Relaxed structures: Al0.4375Ga0.5625As0.75Sb0.25/In0.1875Al0.8125As on InP(001)

Each layer is strained to the substrate's lattice, and an alloy is one quasirandom cell.

Bulk Al0.4375Ga0.5625As0.75Sb0.25, strained in its (001) plane (7 Al, 12 As, 9 Ga and 4 Sb atoms), relaxed in r2SCAN+rVV10:
32
Lattice="8.3226 0 0 0 8.3226 0 0 0 11.3462" pbc="T T T"
Al 4.271 4.049 0.716
Al 8.219 4.035 0.692
Ga 4.168 0.089 0.778
Ga 8.317 0.109 0.756
As 6.259 0.048 2.154
As 2.064 0.062 2.153
Sb 2.068 4.127 2.158
As 6.261 4.109 2.17
Ga 1.984 6.348 3.545
Ga 6.329 6.253 3.485
Ga 6.249 2.067 3.602
Al 2.074 1.99 3.681
As 4.179 2.062 4.991
As 8.305 2.067 4.996
Sb 4.169 6.263 4.985
As 8.306 6.263 4.99
Ga 8.301 0.023 6.379
Ga 4.165 4.06 6.426
Al 8.318 4.144 6.36
Ga 4.182 0.104 6.454
As 6.258 0.047 7.78
As 2.066 0.051 7.774
As 2.064 4.108 7.769
As 6.256 4.119 7.775
Al 2.084 6.242 9.039
Ga 6.241 6.262 9.049
Al 2.069 2.079 9.233
Al 6.254 2.065 9.215
As 4.178 2.06 10.605
As 8.308 2.062 10.596
Sb 4.176 6.253 10.618
Sb 8.311 6.255 10.616

A superlattice of the two layers (30 Al, 42 As, 14 Ga, 4 In and 6 Sb atoms), relaxed in r2SCAN:
96
Lattice="8.3226 0 0 0 8.3226 0 0 0 33.7993" pbc="T T T"
Al 8.224 4.147 0.623
Ga 8.315 0.024 0.702
Al 4.266 4.17 0.699
Ga 4.17 8.32 0.741
As 2.059 0.019 2.105
As 6.264 0.009 2.109
Sb 2.055 4.155 2.116
As 6.274 4.152 2.119
Ga 6.253 2.072 3.52
Ga 1.974 6.343 3.536
Ga 6.336 6.251 3.478
Al 2.07 1.985 3.6
As 4.177 2.061 4.923
As 8.307 2.068 4.934
Sb 4.168 6.259 4.961
As 8.305 6.262 4.982
Ga 8.3 0.034 6.342
Al 8.317 4.133 6.327
Ga 4.183 0.11 6.409
Ga 4.165 4.049 6.386
As 2.066 0.056 7.736
As 6.257 0.053 7.743
As 2.065 4.101 7.737
As 6.256 4.113 7.744
Al 2.082 6.245 9.002
Ga 6.243 6.266 9.018
Al 2.069 2.074 9.202
Al 6.254 2.061 9.186
As 4.177 2.046 10.57
As 8.308 2.057 10.567
Sb 4.173 6.26 10.585
Sb 8.313 6.254 10.591
Al 4.271 4.04 12.006
Al 8.22 4.026 12.012
Ga 4.167 0.09 12.114
Ga 8.319 0.111 12.084
As 2.059 0.067 13.499
As 6.264 0.051 13.491
Sb 2.085 4.11 13.46
As 6.246 4.097 13.468
Ga 6.31 6.231 14.791
Ga 6.241 2.081 14.94
Ga 1.999 6.324 14.853
Al 2.089 2.004 15.028
As 8.307 2.153 16.321
As 8.302 6.163 16.258
Sb 4.173 6.262 16.319
As 4.183 2.058 16.375
Al 8.318 4.163 17.744
Al 4.187 0.089 17.841
Al 4.164 4.07 17.794
In 8.293 8.307 17.793
As 2.176 0.011 19.247
As 2.082 4.151 19.151
As 6.238 4.154 19.16
As 6.142 0.011 19.299
Al 2.132 6.225 20.549
Al 2.109 2.099 20.572
Al 6.214 2.11 20.59
Al 6.191 6.217 20.568
As 0.004 2.087 21.845
As 0.004 6.239 21.806
As 4.157 2.097 22.006
As 4.157 6.228 22.009
Al 4.16 0.002 23.393
In 0.002 4.173 23.407
Al 4.159 4.162 23.39
In 0 8.314 23.399
As 2.183 -0.001 24.879
As 2.196 4.165 24.858
As 6.126 4.164 24.858
As 6.139 8.322 24.879
Al 2.131 2.098 26.214
Al 6.191 2.096 26.219
Al 2.132 6.227 26.217
Al 6.189 6.229 26.222
As 0.003 2.182 27.49
As 0.003 6.144 27.49
As 4.157 2.085 27.652
As 4.156 6.241 27.651
In 0.015 0.002 28.962
Al 4.151 0 29.007
Al 0.002 4.163 28.969
Al 4.16 4.165 29.019
As 6.154 0 30.414
As 2.073 4.165 30.381
As 6.251 4.165 30.371
As 2.173 -0.001 30.467
Al 6.223 2.075 31.736
Al 6.233 6.254 31.747
Al 2.1 2.098 31.776
Al 2.092 6.228 31.789
As 8.303 2.068 33.076
As 4.184 6.241 33.144
As 8.302 6.262 33.112
As 4.183 2.087 33.15
